Relaxed structures: R-3c Fe2O3(01-12) on R-3c Ga2O3(01-12)

1 cell of Fe2O3(01-12) on 1 of Ga2O3(01-12), with [2-1-10] along [2-1-10]; the film is strained by −0.1% and −1.5% in the plane and +1.6% along its normal. The learned potential PET-MAD placed the film on the substrate, for up to three pairs of terminations. DFT then relaxed up to 6 Å on each side of the interface, with the rest of the substrate held and the rest of the film rigid, and the same atoms of each slab alone.

The interface (24 Fe, 20 Ga and 66 O atoms), relaxed in r2SCAN+rVV10:
110
Lattice="4.9855 0 0 0 5.3197 0 0 0 51.84" pbc="T T F"
O 1.763 0.865 6.603
O 0.734 3.525 6.603
Ga 2.32 2.64 7.028
Ga 0.178 5.299 7.027
O 4.029 1.434 7.592
O 3.454 4.095 7.591
Ga 2.539 0.275 8.403
Ga 4.943 2.933 8.403
O 1.713 2.186 8.835
O 0.785 4.846 8.834
O 3.261 0.429 10.188
O 4.22 3.087 10.188
Ga 2.491 2.326 10.56
Ga 0.003 4.985 10.558
O 0.98 1.133 11.317
O 1.513 3.793 11.317
Ga 0 2.605 12.081
Ga 2.493 5.265 12.081
O 3.249 1.842 12.418
O 4.229 4.502 12.418
O 1.736 0.101 13.846
O 0.756 2.76 13.846
Ga 2.493 1.997 14.183
Ga 0 4.657 14.183
O 4.005 0.809 14.948
O 3.473 3.469 14.948
Ga 0 2.281 15.712
Ga 2.493 4.941 15.712
O 1.736 1.518 16.049
O 0.756 4.178 16.049
O 4.229 2.437 17.477
O 3.249 5.097 17.477
Ga 2.493 1.674 17.814
Ga 0 4.333 17.814
O 0.979 0.483 18.569
O 1.513 3.143 18.569
Ga 4.983 1.95 19.324
Ga 2.494 4.61 19.325
O 3.248 1.195 19.665
O 4.228 3.854 19.665
O 0.753 2.11 21.077
O 1.737 4.771 21.077
Ga 2.485 1.354 21.416
Ga 0.004 4.014 21.416
O 4.002 0.159 22.178
O 3.473 2.819 22.178
Ga 4.979 1.634 22.933
Ga 2.495 4.294 22.932
O 1.722 0.874 23.262
O 0.766 3.534 23.263
O 4.231 1.798 24.694
O 3.24 4.457 24.694
Fe 2.499 1.031 25.048
Fe 4.973 3.691 25.048
O 1.528 2.487 25.828
O 0.957 5.147 25.828
Fe 0.006 1.286 26.615
Fe 2.479 3.946 26.616
O 3.253 0.542 26.957
O 4.217 3.201 26.957
O 0.764 1.428 28.375
O 1.72 4.088 28.376
Fe 2.492 0.681 28.719
Fe 4.977 3.34 28.719
O 3.45 2.143 29.505
O 4.019 4.802 29.505
Fe 4.98 0.949 30.3
Fe 2.488 3.61 30.302
O 1.708 0.123 30.654
O 0.776 2.782 30.655
O 4.199 1.098 32.065
O 3.27 3.758 32.066
Fe 2.488 0.272 32.418
Fe 4.982 2.932 32.419
O 1.541 1.746 33.217
O 0.943 4.408 33.216
Fe 4.981 0.564 34.014
Fe 2.487 3.223 34.013
O 4.2 2.397 34.367
O 3.269 5.056 34.367
O 0.777 0.712 35.779
O 1.707 3.372 35.778
Fe 4.98 2.546 36.131
Fe 2.489 5.206 36.131
O 3.436 1.362 36.928
O 4.034 4.02 36.93
Fe 4.98 0.177 37.726
Fe 2.488 2.838 37.727
O 0.776 2.01 38.08
O 1.708 4.671 38.079
O 4.199 0.326 39.491
O 3.27 2.986 39.492
Fe 4.982 2.16 39.844
Fe 2.488 4.82 39.843
O 1.541 0.974 40.642
O 0.943 3.636 40.641
Fe 2.49 2.458 41.382
Fe 4.979 5.117 41.383
O 4.216 1.681 41.749
O 3.253 4.341 41.749
O 1.709 2.592 43.108
O 0.776 5.251 43.108
Fe 4.94 1.844 43.537
Fe 2.531 4.505 43.538
O 3.45 0.683 44.348
O 4.022 3.341 44.35
Fe 2.315 2.141 44.914
Fe 0.169 4.8 44.915
O 0.73 1.254 45.342
O 1.756 3.916 45.338

The strained slab of R-3c Fe2O3(01-12) alone (24 Fe and 36 O atoms), relaxed in r2SCAN+rVV10:
60
Lattice="4.9855 0 0 0 5.3197 0 0 0 33.6" pbc="T T F"
O 4.198 1.927 6.449
O 3.27 4.587 6.448
Fe 2.672 0.996 6.871
Fe 4.797 3.655 6.871
O 1.527 2.48 7.467
O 0.956 5.14 7.467
Fe 0.078 1.297 8.291
Fe 2.404 3.957 8.292
O 3.281 0.616 8.722
O 4.186 3.276 8.722
O 0.772 1.456 10.077
O 1.709 4.116 10.077
Fe 2.497 0.709 10.45
Fe 4.97 3.369 10.45
O 3.451 2.175 11.238
O 4.015 4.834 11.238
Fe 4.978 0.985 12.011
Fe 2.487 3.645 12.013
O 1.706 0.159 12.365
O 0.775 2.817 12.366
O 4.198 1.133 13.776
O 3.268 3.793 13.777
Fe 2.486 0.308 14.129
Fe 4.98 2.967 14.13
O 1.54 1.782 14.928
O 0.942 4.443 14.927
Fe 4.98 0.599 15.725
Fe 2.486 3.258 15.724
O 4.199 2.432 16.078
O 3.268 5.091 16.078
O 0.776 0.747 17.49
O 1.705 3.407 17.489
Fe 4.979 2.581 17.842
Fe 2.488 5.241 17.842
O 3.434 1.397 18.639
O 4.032 4.055 18.641
Fe 4.978 0.213 19.437
Fe 2.487 2.873 19.438
O 0.775 2.045 19.791
O 1.706 4.706 19.79
O 4.198 0.361 21.202
O 3.268 3.021 21.203
Fe 4.98 2.195 21.555
Fe 2.486 4.855 21.555
O 1.54 1.01 22.353
O 0.942 3.671 22.352
Fe 2.488 2.493 23.093
Fe 4.977 5.153 23.094
O 4.215 1.716 23.46
O 3.252 4.376 23.46
O 1.708 2.627 24.82
O 0.775 5.286 24.819
Fe 4.938 1.879 25.248
Fe 2.53 4.54 25.249
O 3.448 0.719 26.059
O 4.021 3.376 26.061
Fe 2.314 2.176 26.625
Fe 0.167 4.836 26.626
O 1.754 3.951 27.049
O 0.728 1.289 27.053
